Relaxed surfaces of Pt3Ge (C2/m)

Miller indices refer to the conventional cell with roughly a = 7.9 Å, b = 7.9 Å, c = 5.5 Å, beta = 133.6°. A slab's termination, or an adsorbate's site, needn't be the most stable one. Unless it was free, the lattice is the bulk crystal's, which may come from another functional.

A (110) slab (6 Ge and 18 Pt atoms), relaxed in r2SCAN:
24
Lattice="5.4785 0 0 -2.7633 4.8643 0 0 0 26.2676" pbc="T T F"
Ge -1.191 2.377 7.242
Pt -0.07 4.523 7.308
Pt -0.004 0.241 7.431
Pt 1.852 2.443 7.511
Ge 1.272 0.959 9.457
Pt 3.706 1.032 9.526
Pt 0.119 3.207 9.728
Pt 2.865 3.652 9.944
Pt 0.055 1.21 11.687
Ge 1.522 3.932 12.014
Pt 2.793 1.697 12.089
Pt -0.91 3.926 12.208
Pt 0.91 2.477 14.06
Pt 2.685 4.706 14.179
Ge 3.957 2.471 14.253
Pt 2.708 0.329 14.58
Pt 2.613 2.751 16.324
Pt -0.119 3.196 16.54
Pt 4.536 0.507 16.742
Ge 1.492 0.58 16.81
Pt 2.767 1.298 18.837
Pt -1.852 3.96 18.757
Pt 0.07 1.881 18.96
Ge 1.191 4.026 19.025

A (110) slab (6 Ge and 18 Pt atoms), relaxed in r2SCAN:
24
Lattice="5.4785 0 0 -2.7633 4.8643 0 0 0 26.0232" pbc="T T F"
Ge 1.347 0.617 7.13
Pt 3.782 0.604 7.264
Pt 0.212 2.801 7.293
Pt 2.972 3.294 7.276
Ge 1.567 3.765 9.264
Pt 0.081 1.01 9.425
Pt 2.885 1.665 9.68
Pt -0.834 3.881 9.792
Pt 1.066 2.596 11.57
Ge -1.389 2.511 11.847
Pt -2.6 4.764 11.953
Pt 2.915 0.351 12.117
Pt 2.612 2.727 13.906
Pt -0.115 3.178 14.07
Ge 1.437 0.567 14.177
Pt 4.46 0.482 14.453
Pt -1.881 4.061 16.231
Pt 2.642 1.413 16.343
Pt -0.033 2.068 16.598
Ge 1.196 4.178 16.759
Pt 5.315 0.277 18.731
Pt -0.209 4.649 18.747
Pt 1.745 2.474 18.759
Ge -1.298 2.461 18.893

A (11-1) slab (6 Ge and 18 Pt atoms), relaxed in r2SCAN:
24
Lattice="5.5944 0 0 2.6793 4.8842 0 0 0 26.2432" pbc="T T F"
Pt 3.84 1.028 7.343
Ge 2.56 3.102 7.369
Pt 5.672 3.165 7.517
Pt 1.094 0.385 7.73
Ge 5.39 1.666 9.467
Pt 7.259 4.204 9.542
Pt 2.791 1.578 9.782
Pt 4.393 3.917 10.143
Pt 6.497 2.365 11.573
Ge 5.615 4.75 12.06
Pt 8.127 4.744 12.104
Pt 3.769 2.198 12.323
Pt 1.643 0.924 13.921
Pt 5.558 3.263 14.139
Ge 2.477 3.256 14.183
Pt 4.51 0.757 14.67
Pt 3.698 4.09 16.1
Pt 2.621 1.544 16.462
Pt 6.426 3.802 16.701
Ge 5.617 1.456 16.776
Pt 4.318 2.737 18.513
Pt 8.013 4.841 18.727
Ge 2.852 0.02 18.875
Pt 1.572 2.094 18.901

A (10-1) slab (8 Ge and 24 Pt atoms), relaxed in r2SCAN:
32
Lattice="5.688 0 0 0 7.8927 0 0 0 24.8511" pbc="T T F"
Ge 1.648 0 7.243
Pt 4.477 3.946 7.755
Pt 0.033 1.556 8.332
Pt 2.855 1.898 8.284
Pt 2.855 5.995 8.284
Pt 0.033 6.337 8.332
Pt 1.241 3.946 9.169
Ge 4.099 0 9.331
Pt 1.651 0 10.135
Ge 4.556 3.946 10.068
Pt 2.878 2.45 11.041
Pt 2.878 5.443 11.041
Pt 0.073 2.071 11.107
Pt 0.073 5.821 11.107
Pt 4.09 0 11.813
Ge 1.316 3.946 12.272
Ge 1.598 0 12.579
Pt 4.512 3.946 13.038
Pt 2.84 1.875 13.744
Pt 2.84 6.018 13.744
Pt 0.036 1.497 13.81
Pt 0.036 6.396 13.81
Pt 1.263 3.946 14.716
Ge 4.045 0 14.783
Ge 4.502 3.946 15.52
Pt 1.673 0 15.682
Pt 2.88 2.391 16.519
Pt 2.88 5.502 16.519
Pt 0.059 2.049 16.568
Pt 0.059 5.844 16.568
Pt 4.125 0 17.096
Ge 1.266 3.946 17.608

A (10-1) slab (8 Ge and 24 Pt atoms), relaxed in r2SCAN:
32
Lattice="5.5708 0 0 0.21 7.9279 0 0 0 25.3699" pbc="T T F"
Ge 4.611 7.726 7.443
Pt 1.696 3.753 7.96
Pt 0.068 1.689 8.485
Pt 0.181 5.838 8.537
Pt 2.989 6.145 8.53
Pt 2.862 1.367 8.574
Pt 4.125 3.766 9.397
Ge 1.461 7.729 9.591
Ge 1.778 3.763 10.276
Pt 4.599 7.712 10.37
Pt 0.106 2.257 11.25
Pt 0.18 5.278 11.322
Pt 2.999 5.632 11.335
Pt 2.917 1.889 11.389
Pt 1.428 7.746 12.077
Ge 4.197 3.766 12.551
Ge 4.525 7.756 12.819
Pt 1.724 3.776 13.293
Pt 5.595 1.705 13.981
Pt 5.723 5.889 14.035
Pt 2.971 6.244 14.048
Pt 2.836 1.336 14.12
Pt 4.123 3.809 14.999
Ge 1.373 7.759 15.094
Ge 1.691 3.792 15.779
Pt 4.598 7.756 15.973
Pt 0.08 2.227 16.796
Pt 0.163 5.376 16.839
Pt 2.971 5.683 16.833
Pt 2.874 1.904 16.884
Pt 1.455 7.768 17.41
Ge 4.111 3.796 17.927

A (110) slab with CO added as an adsorbate (1 C, 12 Ge, 1 O and 36 Pt atoms), relaxed in RPBE with the first 24 atoms held:
50
Lattice="-8.3456 -4.9237 0 8.3611 -4.9237 0 0 0 21.7149" pbc="T T F"
Ge -1.162 -7.454 6.015
Pt -5.568 -5.277 5.983
Pt 0.001 -5.277 5.983
Pt 5.57 -5.277 5.983
Ge -3.954 -2.53 6.015
Ge 1.615 -2.53 6.015
Pt 0.05 -9.648 6.195
Pt -2.742 -4.724 6.195
Pt 2.827 -4.724 6.195
Pt -3.656 -7.426 6.268
Pt 1.913 -7.426 6.268
Pt -0.879 -2.503 6.268
Ge 1.283 -8.919 8.302
Ge -1.509 -3.995 8.302
Ge 4.06 -3.995 8.302
Pt -4.604 -3.933 8.266
Pt 0.965 -3.933 8.266
Pt 6.534 -3.933 8.266
Pt 0.041 -6.637 8.405
Pt -2.751 -1.713 8.405
Pt 2.817 -1.713 8.405
Pt -2.748 -6.186 8.734
Pt 2.821 -6.186 8.734
Pt 0.029 -1.263 8.734
Pt 0.01 -8.614 10.473
Pt -2.8 -3.661 10.484
Pt 2.746 -3.664 10.467
Pt -2.801 -8.142 10.815
Pt -0.02 -3.22 10.815
Pt 2.818 -8.185 10.93
Ge -4.052 -5.853 10.885
Pt -0.961 -5.927 10.94
Ge 1.517 -5.877 10.872
Pt 4.617 -5.898 10.903
Ge -1.271 -0.948 10.898
Pt -6.511 -5.898 11.014
Pt 0.86 -7.348 12.908
Pt 3.655 -2.469 12.9
Pt -2.793 -5.164 12.99
Pt 2.714 -5.111 12.997
Pt -1.866 -2.449 12.959
Pt -0.066 -0.216 13.014
Ge 4.026 -7.211 13.138
Ge -1.623 -7.379 13.185
Pt -0.013 -4.62 13.239
Pt 5.554 -4.627 13.239
Ge 1.134 -2.446 13.154
Pt -5.579 -4.493 13.432
C -5.433 -4.83 15.264
O -5.375 -4.989 16.408

A (110) slab with CO added as an adsorbate (1 C, 12 Ge, 1 O and 36 Pt atoms), relaxed in RPBE with the first 24 atoms held:
50
Lattice="-8.3456 -4.9237 0 8.3611 -4.9237 0 0 0 21.7149" pbc="T T F"
Ge -1.162 -7.454 6.015
Pt -5.568 -5.277 5.983
Pt 0.001 -5.277 5.983
Pt 5.57 -5.277 5.983
Ge -3.954 -2.53 6.015
Ge 1.615 -2.53 6.015
Pt 0.05 -9.648 6.195
Pt -2.742 -4.724 6.195
Pt 2.827 -4.724 6.195
Pt -3.656 -7.426 6.268
Pt 1.913 -7.426 6.268
Pt -0.879 -2.503 6.268
Ge 1.283 -8.919 8.302
Ge -1.509 -3.995 8.302
Ge 4.06 -3.995 8.302
Pt -4.604 -3.933 8.266
Pt 0.965 -3.933 8.266
Pt 6.534 -3.933 8.266
Pt 0.041 -6.637 8.405
Pt -2.751 -1.713 8.405
Pt 2.817 -1.713 8.405
Pt -2.748 -6.186 8.734
Pt 2.821 -6.186 8.734
Pt 0.029 -1.263 8.734
Pt -0.034 -8.612 10.462
Pt -2.794 -3.674 10.487
Pt 2.753 -3.709 10.518
Pt -2.809 -8.165 10.819
Pt 2.755 -8.149 10.806
Pt -0.013 -3.236 10.823
Pt -6.511 -5.923 10.916
Ge -4.032 -5.866 10.918
Ge 1.508 -5.869 10.891
Ge -1.311 -0.969 10.88
Pt -0.955 -5.911 10.969
Pt 4.565 -5.947 10.974
Pt 0.857 -7.412 12.882
Pt -2.774 -5.14 13.041
Pt -1.803 -2.457 12.979
Pt 3.72 -2.46 12.951
Pt -0.061 -0.19 12.989
Ge 1.225 -2.295 13.133
Ge -1.652 -7.386 13.17
Ge 4.078 -7.424 13.196
Pt 2.81 -5.201 13.165
Pt -5.534 -4.62 13.22
Pt 5.575 -4.667 13.255
Pt 0.109 -4.551 13.372
C 1.489 -5.132 14.739
O 1.551 -5.268 15.908

A (110) slab with CO added as an adsorbate (1 C, 12 Ge, 1 O and 36 Pt atoms), relaxed in RPBE with the first 24 atoms held:
50
Lattice="-8.3456 -4.9237 0 8.3611 -4.9237 0 0 0 21.7149" pbc="T T F"
Ge -1.162 -7.454 6.015
Pt -5.568 -5.277 5.983
Pt 0.001 -5.277 5.983
Pt 5.57 -5.277 5.983
Ge -3.954 -2.53 6.015
Ge 1.615 -2.53 6.015
Pt 0.05 -9.648 6.195
Pt -2.742 -4.724 6.195
Pt 2.827 -4.724 6.195
Pt -3.656 -7.426 6.268
Pt 1.913 -7.426 6.268
Pt -0.879 -2.503 6.268
Ge 1.283 -8.919 8.302
Ge -1.509 -3.995 8.302
Ge 4.06 -3.995 8.302
Pt -4.604 -3.933 8.266
Pt 0.965 -3.933 8.266
Pt 6.534 -3.933 8.266
Pt 0.041 -6.637 8.405
Pt -2.751 -1.713 8.405
Pt 2.817 -1.713 8.405
Pt -2.748 -6.186 8.734
Pt 2.821 -6.186 8.734
Pt 0.029 -1.263 8.734
Pt -0.018 -8.625 10.504
Pt -2.793 -3.655 10.493
Pt 2.777 -3.667 10.489
Pt -2.785 -8.154 10.812
Pt 2.773 -8.159 10.82
Pt -0.036 -3.201 10.826
Pt -6.533 -5.934 10.947
Ge -4.05 -5.861 10.898
Pt -0.945 -5.914 10.935
Ge 1.532 -5.862 10.91
Pt 4.617 -5.912 10.946
Ge -1.283 -0.954 10.896
Pt 0.932 -7.389 12.942
Pt -2.803 -5.093 13.025
Pt 2.793 -5.133 13.03
Pt 3.818 -2.445 12.986
Pt -1.92 -2.432 13.069
Pt 0.014 -0.295 13.111
Ge 3.891 -7.395 13.151
Ge -1.562 -7.265 13.16
Pt -5.555 -4.685 13.247
Pt 0.044 -4.6 13.232
Ge 1.344 -2.504 13.152
Pt 5.641 -4.586 13.322
C 6.881 -5.761 14.54
O -1.417 -0.964 15.722
